Relaxed structures: Pm-3m ScPt3(110) on Fd-3m CoCr2O4(110)

2 cells of ScPt3(110) on 1 of CoCr2O4(110), with [1-10] along [1-10]; the film is strained by +4.5% and +4.5% in the plane and −2.6% along its normal. The learned potential PET-MAD placed the film on the substrate, for up to three pairs of terminations. DFT then relaxed up to 6 Å on each side of the interface, with the rest of the substrate held and the rest of the film rigid, and the same atoms of each slab alone.

The interface (14 Co, 28 Cr, 56 O, 30 Pt and 10 Sc atoms), relaxed in r2SCAN+rVV10:
138
Lattice="5.8707 0 0 0 8.3025 0 0 0 48" pbc="T T F"
O 2.947 0.71 6.821
O 2.936 5.435 7.206
Cr 2.939 7.324 7.247
Co 2.937 2.014 8.223
O 1.422 3.236 8.534
O 4.452 3.236 8.536
Cr 1.599 5.065 8.61
Cr 4.272 5.063 8.613
O 1.546 7.075 8.577
O 4.326 7.072 8.582
Co 0 8.095 8.833
O 0.002 5.113 9.722
Cr 0.003 3.056 9.799
O 2.934 5.313 9.982
O 2.935 0.911 10.1
O 0 1.134 10.115
Cr 2.935 7.27 10.066
O 1.306 3.016 11.437
O 4.564 3.016 11.437
Co 0 6.178 11.431
Cr 1.482 1.072 11.456
Cr 4.389 1.073 11.456
Co 2.935 4.059 11.506
O 1.574 7.364 11.471
O 4.295 7.364 11.471
O 2.935 0.947 12.79
O 0 1.129 12.79
Cr 0 3.113 12.919
Cr 2.935 7.265 12.919
O 0 5.098 13.047
O 2.935 5.28 13.047
Co 0 0 14.387
Co 2.935 2.076 14.387
O 1.339 3.204 14.387
O 4.532 3.204 14.387
Cr 1.468 5.189 14.387
Cr 4.403 5.189 14.387
O 1.596 7.174 14.387
O 4.275 7.174 14.387
O 0 5.098 15.726
O 2.935 5.28 15.726
Cr 0 3.113 15.854
Cr 2.935 7.265 15.854
O 2.935 0.947 15.983
O 0 1.129 15.983
Cr 1.468 1.038 17.322
Cr 4.403 1.038 17.322
O 1.339 3.023 17.322
O 4.532 3.023 17.322
Co 2.935 4.151 17.322
Co 0 6.227 17.322
O 1.596 7.356 17.322
O 4.275 7.356 17.322
O 2.935 0.947 18.661
O 0 1.129 18.661
Cr 0 3.113 18.79
Cr 2.935 7.265 18.79
O 0 5.098 18.918
O 2.935 5.28 18.918
Co 0 0 20.257
Co 2.935 2.076 20.257
O 1.339 3.204 20.257
O 4.532 3.204 20.257
Cr 1.468 5.189 20.257
Cr 4.403 5.189 20.257
O 1.596 7.174 20.257
O 4.275 7.174 20.257
O 0 5.098 21.596
O 2.935 5.28 21.596
Cr 0 3.113 21.725
Cr 2.935 7.265 21.725
O 2.935 0.947 21.853
O 0 1.129 21.853
Cr 1.466 1.037 23.194
Cr 4.409 1.039 23.197
O 1.332 3.005 23.182
O 4.552 3.01 23.194
Co 2.939 4.115 23.183
Co 0.009 6.224 23.193
O 1.603 7.357 23.186
O 4.276 7.355 23.187
O 2.935 0.941 24.497
O 0.004 1.097 24.586
Cr 2.94 7.28 24.64
Cr 0.02 3.079 24.729
O 0.05 5.092 24.802
O 2.942 5.304 24.752
O 1.432 3.247 25.987
O 4.487 3.271 25.999
Cr 4.425 5.157 26.029
Co 2.955 2.169 26.05
Cr 1.506 5.121 26.103
O 1.601 7.157 26.109
O 4.281 7.153 26.102
Co 0.003 8.261 26.227
O 3.162 0.886 27.426
O 3.013 5.298 27.384
Cr 2.891 7.326 27.522
Pt 0.793 5.129 29.016
Pt 0.963 0.981 29.06
Sc 4.095 1.19 29.106
Sc 3.922 4.981 29.132
Pt 2.466 7.207 30.166
Pt 5.301 7.226 30.174
Pt 2.362 3.07 30.307
Pt 5.441 3.085 30.341
Sc 0.914 0.932 31.696
Pt 3.867 0.983 31.726
Sc 0.956 5.207 31.695
Pt 3.879 5.164 31.735
Pt 2.416 7.224 33.043
Pt 5.343 7.217 33.046
Pt 2.436 3.068 33.065
Pt 5.34 3.073 33.08
Pt 0.947 0.994 34.413
Sc 3.882 0.994 34.413
Pt 0.947 5.145 34.413
Sc 3.882 5.145 34.413
Pt 2.415 3.069 35.782
Pt 5.35 3.069 35.782
Pt 2.415 7.221 35.782
Pt 5.35 7.221 35.782
Sc 0.95 0.994 37.149
Pt 3.884 0.996 37.137
Sc 0.95 5.146 37.149
Pt 3.884 5.147 37.137
Pt 5.36 3.071 38.45
Pt 5.36 7.222 38.45
Pt 2.411 3.07 38.451
Pt 2.411 7.221 38.451
Pt 0.951 1 39.852
Sc 3.892 0.999 39.944
Pt 0.951 5.152 39.852
Sc 3.892 5.15 39.944
Pt 2.494 3.077 41.078
Pt 5.294 3.075 41.081
Pt 2.494 7.228 41.078
Pt 5.294 7.226 41.081

The strained slab of Pm-3m ScPt3(110) alone (30 Pt and 10 Sc atoms), relaxed in r2SCAN+rVV10:
40
Lattice="5.8707 0 0 0 8.3025 0 0 0 25.6" pbc="T T F"
Sc 3.877 0.978 6.801
Sc 3.873 5.129 6.801
Pt 0.941 0.978 6.94
Pt 0.941 5.129 6.94
Pt 2.453 3.053 7.912
Pt 5.301 3.054 7.911
Pt 2.453 7.205 7.912
Pt 5.301 7.204 7.911
Pt 3.878 0.977 9.386
Pt 3.879 5.128 9.386
Sc 0.941 0.976 9.453
Sc 0.944 5.129 9.453
Pt 2.425 3.052 10.758
Pt 5.33 3.053 10.759
Pt 2.425 7.204 10.758
Pt 5.33 7.204 10.759
Pt 0.942 0.976 12.122
Sc 3.877 0.976 12.122
Pt 0.942 5.128 12.122
Sc 3.877 5.128 12.122
Pt 2.41 3.052 13.49
Pt 5.345 3.052 13.49
Pt 2.41 7.203 13.49
Pt 5.345 7.203 13.49
Pt 3.878 0.978 14.845
Pt 3.878 5.13 14.845
Sc 0.945 0.977 14.857
Sc 0.945 5.128 14.857
Pt 2.405 3.053 16.159
Pt 5.355 3.053 16.158
Pt 2.405 7.204 16.159
Pt 5.355 7.205 16.158
Pt 0.946 0.983 17.56
Pt 0.946 5.134 17.56
Sc 3.886 0.981 17.652
Sc 3.886 5.133 17.652
Pt 2.488 3.059 18.786
Pt 5.289 3.057 18.79
Pt 2.488 7.211 18.786
Pt 5.289 7.208 18.79

The interface (14 Co, 28 Cr, 56 O, 30 Pt and 10 Sc atoms), relaxed in r2SCAN+rVV10:
138
Lattice="5.8707 0 0 0 8.3025 0 0 0 48" pbc="T T F"
O 2.947 0.71 6.98
O 2.936 5.435 7.365
Cr 2.939 7.324 7.406
Co 2.937 2.014 8.382
O 1.422 3.236 8.694
O 4.452 3.236 8.695
O 1.546 7.075 8.736
O 4.326 7.072 8.741
Cr 1.599 5.065 8.769
Cr 4.272 5.063 8.772
Co 0 8.095 8.992
O 0.002 5.113 9.881
Cr 0.003 3.056 9.958
O 2.934 5.313 10.142
Cr 2.935 7.27 10.225
O 2.935 0.911 10.259
O 0 1.134 10.274
Cr 1.482 1.072 11.615
Cr 4.389 1.073 11.614
O 1.306 3.016 11.596
O 4.564 3.016 11.596
Co 0 6.178 11.59
O 1.574 7.364 11.63
O 4.295 7.364 11.63
Co 2.935 4.059 11.665
O 2.935 0.947 12.949
O 0 1.129 12.949
Cr 0 3.113 13.078
Cr 2.935 7.265 13.078
O 0 5.098 13.206
O 2.935 5.28 13.206
Co 0 0 14.546
Co 2.935 2.076 14.546
O 1.339 3.204 14.546
O 4.532 3.204 14.546
Cr 1.468 5.189 14.546
Cr 4.403 5.189 14.546
O 1.596 7.174 14.546
O 4.275 7.174 14.546
O 0 5.098 15.885
O 2.935 5.28 15.885
Cr 0 3.113 16.013
Cr 2.935 7.265 16.013
O 2.935 0.947 16.142
O 0 1.129 16.142
Cr 1.468 1.038 17.481
Cr 4.403 1.038 17.481
O 1.339 3.023 17.481
O 4.532 3.023 17.481
Co 2.935 4.151 17.481
Co 0 6.227 17.481
O 1.596 7.356 17.481
O 4.275 7.356 17.481
O 2.935 0.947 18.82
O 0 1.129 18.82
Cr 0 3.113 18.949
Cr 2.935 7.265 18.949
O 0 5.098 19.077
O 2.935 5.28 19.077
Co 0 0 20.416
Co 2.935 2.076 20.416
O 1.339 3.204 20.416
O 4.532 3.204 20.416
Cr 1.468 5.189 20.416
Cr 4.403 5.189 20.416
O 1.596 7.174 20.416
O 4.275 7.174 20.416
O 0 5.098 21.756
O 2.935 5.28 21.756
Cr 0 3.113 21.884
Cr 2.935 7.265 21.884
O 2.935 0.947 22.012
O 0 1.129 22.012
Co 2.935 4.102 23.331
O 1.586 7.358 23.31
O 4.285 7.358 23.309
Cr 1.459 1.043 23.362
Cr 4.411 1.043 23.362
O 1.321 3.01 23.361
O 4.55 3.01 23.361
Co 0 6.213 23.359
O 2.936 0.942 24.684
O 0 1.104 24.747
Cr 2.936 7.258 24.722
Cr 0 3.082 24.91
O 2.935 5.29 24.899
O 5.87 5.081 24.977
O 1.566 7.174 26.118
O 4.306 7.173 26.117
O 1.409 3.271 26.199
O 4.463 3.27 26.202
Cr 1.486 5.165 26.227
Cr 4.384 5.165 26.228
Co 2.936 2.159 26.274
Co 0 8.266 26.415
Cr 2.936 7.525 27.466
O 2.934 5.553 27.61
O 2.939 1.271 28.026
Pt 1.258 0.288 28.926
Pt 4.619 0.287 28.925
Pt 1.397 4.446 28.889
Pt 4.497 4.445 28.887
Sc 2.942 2.373 29.978
Pt 0.009 2.559 30.242
Sc 2.941 6.54 30.225
Pt 0.004 6.608 30.208
Pt 1.503 0.465 31.587
Pt 4.379 0.466 31.586
Pt 1.482 4.596 31.587
Pt 4.399 4.595 31.587
Sc 0.005 2.495 32.932
Pt 2.941 2.51 32.883
Sc 0.004 6.659 32.912
Pt 2.94 6.656 32.923
Pt 1.472 0.42 34.278
Pt 4.408 0.42 34.278
Pt 1.472 4.571 34.278
Pt 4.408 4.571 34.278
Pt 0.005 2.495 35.646
Sc 2.94 2.495 35.646
Pt 0.005 6.647 35.646
Sc 2.94 6.647 35.646
Pt 1.484 0.42 37.004
Pt 4.4 0.421 37.003
Pt 1.484 4.572 37.004
Pt 4.4 4.572 37.003
Sc 0.002 2.497 38.309
Sc 0.002 6.648 38.309
Pt 2.943 2.499 38.376
Pt 2.943 6.65 38.376
Pt 1.51 0.425 39.859
Pt 4.376 0.424 39.862
Pt 1.51 4.576 39.859
Pt 4.376 4.576 39.862
Pt 0.009 2.501 40.828
Pt 0.009 6.652 40.828
Sc 2.941 2.503 40.957
Sc 2.941 6.654 40.957

The strained slab of Pm-3m ScPt3(110) alone (30 Pt and 10 Sc atoms), relaxed in r2SCAN+rVV10:
40
Lattice="5.8707 0 0 0 8.3025 0 0 0 25.6" pbc="T T F"
Pt 1.555 0.402 6.819
Pt 4.327 0.404 6.819
Pt 1.555 4.555 6.819
Pt 4.326 4.553 6.819
Sc 2.939 2.477 7.983
Sc 2.941 6.629 7.983
Pt 0.005 2.478 8.053
Pt 0.003 6.629 8.053
Pt 1.457 0.401 9.43
Pt 4.418 0.401 9.43
Pt 1.458 4.553 9.43
Pt 4.418 4.553 9.43
Sc 0.001 2.476 10.752
Pt 2.936 2.476 10.767
Sc 0.001 6.627 10.752
Pt 2.936 6.627 10.767
Pt 1.467 0.4 12.11
Pt 4.403 0.4 12.11
Pt 1.467 4.551 12.11
Pt 4.403 4.551 12.11
Pt 0 2.475 13.478
Sc 2.935 2.475 13.478
Pt 0 6.627 13.478
Sc 2.935 6.627 13.478
Pt 1.479 0.4 14.835
Pt 4.394 0.401 14.834
Pt 1.479 4.551 14.835
Pt 4.394 4.552 14.834
Sc 5.868 2.477 16.14
Sc 5.868 6.628 16.14
Pt 2.938 2.479 16.207
Pt 2.938 6.63 16.207
Pt 1.505 0.405 17.691
Pt 4.371 0.405 17.693
Pt 1.505 4.556 17.691
Pt 4.371 4.556 17.693
Pt 0.004 2.481 18.659
Pt 0.004 6.632 18.659
Sc 2.936 2.483 18.788
Sc 2.936 6.634 18.788
